Relaxed surfaces of Mn5O8 (C2/m)

Miller indices refer to the conventional cell with roughly a = 10.4 Å, b = 5.7 Å, c = 4.9 Å, beta = 109.5°. A slab's termination, or an adsorbate's site, needn't be the most stable one. Unless it was free, the lattice is the bulk crystal's, which may come from another functional.

A (31-1) slab with H added as an adsorbate (1 H, 30 Mn and 48 O atoms, net moment 1 μB), relaxed in r2SCAN with the first 44 atoms held:
79
Lattice="7.4769 0 0 -0.2716 12.8777 0 0 0 21.9873" pbc="T T F"
O 6.776 2.319 5.9
O 6.64 8.758 5.9
O 6.152 5.03 6.184
O 6.016 11.468 6.184
O 4.178 1.865 6.276
O 4.042 8.304 6.276
Mn 5.332 3.346 6.358
Mn 5.196 9.785 6.359
O 3.75 4.341 6.501
O 3.614 10.78 6.501
Mn 2.674 2.846 6.827
Mn 2.539 9.285 6.827
Mn 4.527 6.346 6.85
Mn 4.391 12.785 6.851
O 1.603 1.244 7.193
O 1.467 7.683 7.193
O 1.008 3.764 7.4
Mn -0.017 5.361 7.405
O 0.872 10.202 7.401
Mn -0.153 11.799 7.405
Mn -0.028 2.159 7.529
Mn -0.164 8.598 7.529
O 6.547 0.481 7.895
O 6.412 6.92 7.895
O 5.937 3.17 8.049
O 5.801 9.609 8.049
O 3.583 6.434 8.669
O 3.448 12.872 8.669
O 3.015 2.608 8.909
O 2.879 9.047 8.909
Mn 2.215 0.975 9.034
Mn 2.079 7.413 9.034
O 0.86 5.828 9.101
O 0.724 12.267 9.101
O 0.549 1.93 9.449
O 0.413 8.369 9.449
Mn 6.967 0.373 9.744
Mn 4.748 3.259 9.732
Mn 6.831 6.812 9.744
Mn 4.612 9.698 9.732
Mn 1.573 3.926 9.756
Mn 1.437 10.365 9.756
O 5.772 5.255 10.038
O 5.636 11.694 10.038
O 5.462 1.356 10.386
O 5.337 7.811 10.398
Mn 4.11 6.213 10.458
Mn 3.965 12.655 10.458
O 3.308 4.577 10.579
O 3.178 11.012 10.582
O 2.735 0.75 10.819
O 2.605 7.19 10.82
O 0.163 10.445 11.331
O 0.391 4.015 11.437
O 7.396 0.248 11.59
O 7.265 6.706 11.591
Mn 6.244 11.436 11.863
Mn 6.356 5.025 11.959
Mn 6.336 1.807 12.087
O 5.323 3.412 12.087
Mn 6.275 8.299 12.064
O 5.203 9.878 12.15
O 4.72 5.925 12.296
O 4.59 12.387 12.277
Mn 1.819 0.822 12.648
Mn 3.654 4.326 12.657
Mn 1.682 7.268 12.651
Mn 3.522 10.794 12.656
O 2.577 2.831 12.991
O 2.518 9.256 13.045
Mn 0.995 3.828 13.126
O 2.153 5.304 13.219
O 0.173 2.139 13.301
Mn 0.953 10.218 13.324
O 2.047 11.774 13.264
O 0.041 8.561 13.367
O 7.029 4.855 13.589
O 6.861 11.364 13.682
H 6.198 10.924 14.226

A (31-1) slab with H added as an adsorbate (1 H, 30 Mn and 48 O atoms, net moment 1 μB), relaxed in r2SCAN with the first 44 atoms held:
79
Lattice="7.4769 0 0 -0.2716 12.8777 0 0 0 21.9873" pbc="T T F"
O 6.776 2.319 5.9
O 6.64 8.758 5.9
O 6.152 5.03 6.184
O 6.016 11.468 6.184
O 4.178 1.865 6.276
O 4.042 8.304 6.276
Mn 5.332 3.346 6.358
Mn 5.196 9.785 6.359
O 3.75 4.341 6.501
O 3.614 10.78 6.501
Mn 2.674 2.846 6.827
Mn 2.539 9.285 6.827
Mn 4.527 6.346 6.85
Mn 4.391 12.785 6.851
O 1.603 1.244 7.193
O 1.467 7.683 7.193
O 1.008 3.764 7.4
Mn -0.017 5.361 7.405
O 0.872 10.202 7.401
Mn -0.153 11.799 7.405
Mn -0.028 2.159 7.529
Mn -0.164 8.598 7.529
O 6.547 0.481 7.895
O 6.412 6.92 7.895
O 5.937 3.17 8.049
O 5.801 9.609 8.049
O 3.583 6.434 8.669
O 3.448 12.872 8.669
O 3.015 2.608 8.909
O 2.879 9.047 8.909
Mn 2.215 0.975 9.034
Mn 2.079 7.413 9.034
O 0.86 5.828 9.101
O 0.724 12.267 9.101
O 0.549 1.93 9.449
O 0.413 8.369 9.449
Mn 6.967 0.373 9.744
Mn 4.748 3.259 9.732
Mn 6.831 6.812 9.744
Mn 4.612 9.698 9.732
Mn 1.573 3.926 9.756
Mn 1.437 10.365 9.756
O 5.772 5.255 10.038
O 5.636 11.694 10.038
O 5.463 1.358 10.396
O 5.344 7.825 10.381
Mn 4.113 6.207 10.453
Mn 3.975 12.641 10.462
O 3.311 4.582 10.584
O 3.159 11.011 10.583
O 2.737 0.754 10.816
O 2.622 7.196 10.814
O 0.413 4.073 11.443
O 0.095 10.254 11.392
O 7.397 0.242 11.587
O 7.279 6.785 11.605
Mn 6.366 5.056 11.97
Mn 6.283 8.403 11.957
Mn 6.238 11.417 11.954
Mn 6.338 1.8 12.088
O 5.349 3.435 12.091
O 5.125 9.848 12.125
O 4.722 5.939 12.294
O 4.569 12.371 12.283
Mn 1.806 0.838 12.634
Mn 1.77 7.276 12.636
Mn 3.67 4.338 12.661
Mn 3.484 10.782 12.67
O 2.584 2.856 12.989
O 2.4 9.269 13.046
Mn 1.007 3.851 13.128
O 2.177 5.329 13.235
O 0.185 2.172 13.284
O 2.048 11.819 13.274
Mn 0.874 10.355 13.367
O 7.044 4.895 13.599
O -0.111 8.567 13.584
O 6.84 11.373 13.616
H 6.906 8.388 14.412

A (31-1) slab (30 Mn and 48 O atoms), relaxed in HSE06+D4 with the first 44 atoms held:
78
Lattice="7.4769 0 0 -0.2716 12.8777 0 0 0 21.9873" pbc="T T F"
O 6.776 2.319 5.9
O 6.64 8.758 5.9
O 6.152 5.03 6.184
O 6.016 11.468 6.184
O 4.178 1.865 6.276
O 4.042 8.304 6.276
Mn 5.332 3.346 6.358
Mn 5.196 9.785 6.359
O 3.75 4.341 6.501
O 3.614 10.78 6.501
Mn 2.674 2.846 6.827
Mn 2.539 9.285 6.827
Mn 4.527 6.346 6.85
Mn 4.391 12.785 6.851
O 1.603 1.244 7.193
O 1.467 7.683 7.193
O 1.008 3.764 7.4
Mn -0.017 5.361 7.405
O 0.872 10.202 7.401
Mn -0.153 11.799 7.405
Mn -0.028 2.159 7.529
Mn -0.164 8.598 7.529
O 6.547 0.481 7.895
O 6.412 6.92 7.895
O 5.937 3.17 8.049
O 5.801 9.609 8.049
O 3.583 6.434 8.669
O 3.448 12.872 8.669
O 3.015 2.608 8.909
O 2.879 9.047 8.909
Mn 2.215 0.975 9.034
Mn 2.079 7.413 9.034
O 0.86 5.828 9.101
O 0.724 12.267 9.101
O 0.549 1.93 9.449
O 0.413 8.369 9.449
Mn 6.967 0.373 9.744
Mn 4.748 3.259 9.732
Mn 6.831 6.812 9.744
Mn 4.612 9.698 9.732
Mn 1.573 3.926 9.756
Mn 1.437 10.365 9.756
O 5.772 5.255 10.038
O 5.636 11.694 10.038
O 5.48 1.343 10.381
Mn 4.108 6.204 10.436
O 5.344 7.782 10.381
Mn 3.972 12.643 10.436
O 3.318 4.599 10.574
O 3.182 11.038 10.574
O 2.754 0.747 10.788
O 2.618 7.185 10.788
O 0.363 4.01 11.448
O 0.227 10.448 11.448
O 7.372 0.263 11.575
O 7.236 6.702 11.575
Mn 6.339 5.021 11.949
Mn 6.203 11.459 11.95
Mn 6.345 1.829 12.064
O 5.314 3.427 12.088
Mn 6.209 8.268 12.064
O 5.178 9.866 12.088
O 4.716 5.931 12.273
O 4.58 12.37 12.273
Mn 1.801 0.831 12.639
Mn 3.639 4.336 12.641
Mn 1.665 7.27 12.639
Mn 3.503 10.775 12.641
O 2.558 2.858 12.964
O 2.422 9.297 12.964
Mn 0.982 3.836 13.115
Mn 0.847 10.275 13.115
O 2.141 5.296 13.205
O 2.006 11.735 13.205
O 0.154 2.169 13.293
O 0.018 8.608 13.294
O 7.018 4.867 13.563
O 6.882 11.306 13.563

A (31-1) slab with H added as an adsorbate (1 H, 30 Mn and 48 O atoms, net moment 1 μB), relaxed in HSE06+D4 with the first 44 atoms held:
79
Lattice="7.4769 0 0 -0.2716 12.8777 0 0 0 21.9873" pbc="T T F"
O 6.776 2.319 5.9
O 6.64 8.758 5.9
O 6.152 5.03 6.184
O 6.016 11.468 6.184
O 4.178 1.865 6.276
O 4.042 8.304 6.276
Mn 5.332 3.346 6.358
Mn 5.196 9.785 6.359
O 3.75 4.341 6.501
O 3.614 10.78 6.501
Mn 2.674 2.846 6.827
Mn 2.539 9.285 6.827
Mn 4.527 6.346 6.85
Mn 4.391 12.785 6.851
O 1.603 1.244 7.193
O 1.467 7.683 7.193
O 1.008 3.764 7.4
Mn -0.017 5.361 7.405
O 0.872 10.202 7.401
Mn -0.153 11.799 7.405
Mn -0.028 2.159 7.529
Mn -0.164 8.598 7.529
O 6.547 0.481 7.895
O 6.412 6.92 7.895
O 5.937 3.17 8.049
O 5.801 9.609 8.049
O 3.583 6.434 8.669
O 3.448 12.872 8.669
O 3.015 2.608 8.909
O 2.879 9.047 8.909
Mn 2.215 0.975 9.034
Mn 2.079 7.413 9.034
O 0.86 5.828 9.101
O 0.724 12.267 9.101
O 0.549 1.93 9.449
O 0.413 8.369 9.449
Mn 6.967 0.373 9.744
Mn 4.748 3.259 9.732
Mn 6.831 6.812 9.744
Mn 4.612 9.698 9.732
Mn 1.573 3.926 9.756
Mn 1.437 10.365 9.756
O 5.772 5.255 10.038
O 5.636 11.694 10.038
O 5.483 1.343 10.38
Mn 4.112 6.208 10.441
O 5.358 7.797 10.391
Mn 3.965 12.65 10.442
O 3.319 4.601 10.574
O 3.188 11.037 10.577
O 2.752 0.749 10.789
O 2.623 7.188 10.79
O 0.122 10.427 11.343
O 0.368 4.004 11.448
O 7.382 0.244 11.569
O 7.253 6.704 11.571
Mn 6.225 11.433 11.852
Mn 6.345 5.021 11.951
Mn 6.297 8.316 12.036
Mn 6.346 1.814 12.065
O 5.325 3.417 12.086
O 5.199 9.887 12.141
O 4.718 5.913 12.275
O 4.587 12.384 12.254
Mn 3.646 4.323 12.637
Mn 3.517 10.791 12.641
Mn 1.83 0.814 12.651
Mn 1.691 7.264 12.653
O 2.565 2.843 12.968
O 2.518 9.268 13.033
Mn 0.989 3.824 13.112
O 2.15 5.279 13.211
O 0.157 2.15 13.292
Mn 0.95 10.214 13.298
O 2.052 11.754 13.262
O 0.028 8.564 13.358
O 7.027 4.856 13.564
O 6.853 11.365 13.653
H 6.197 10.953 14.22
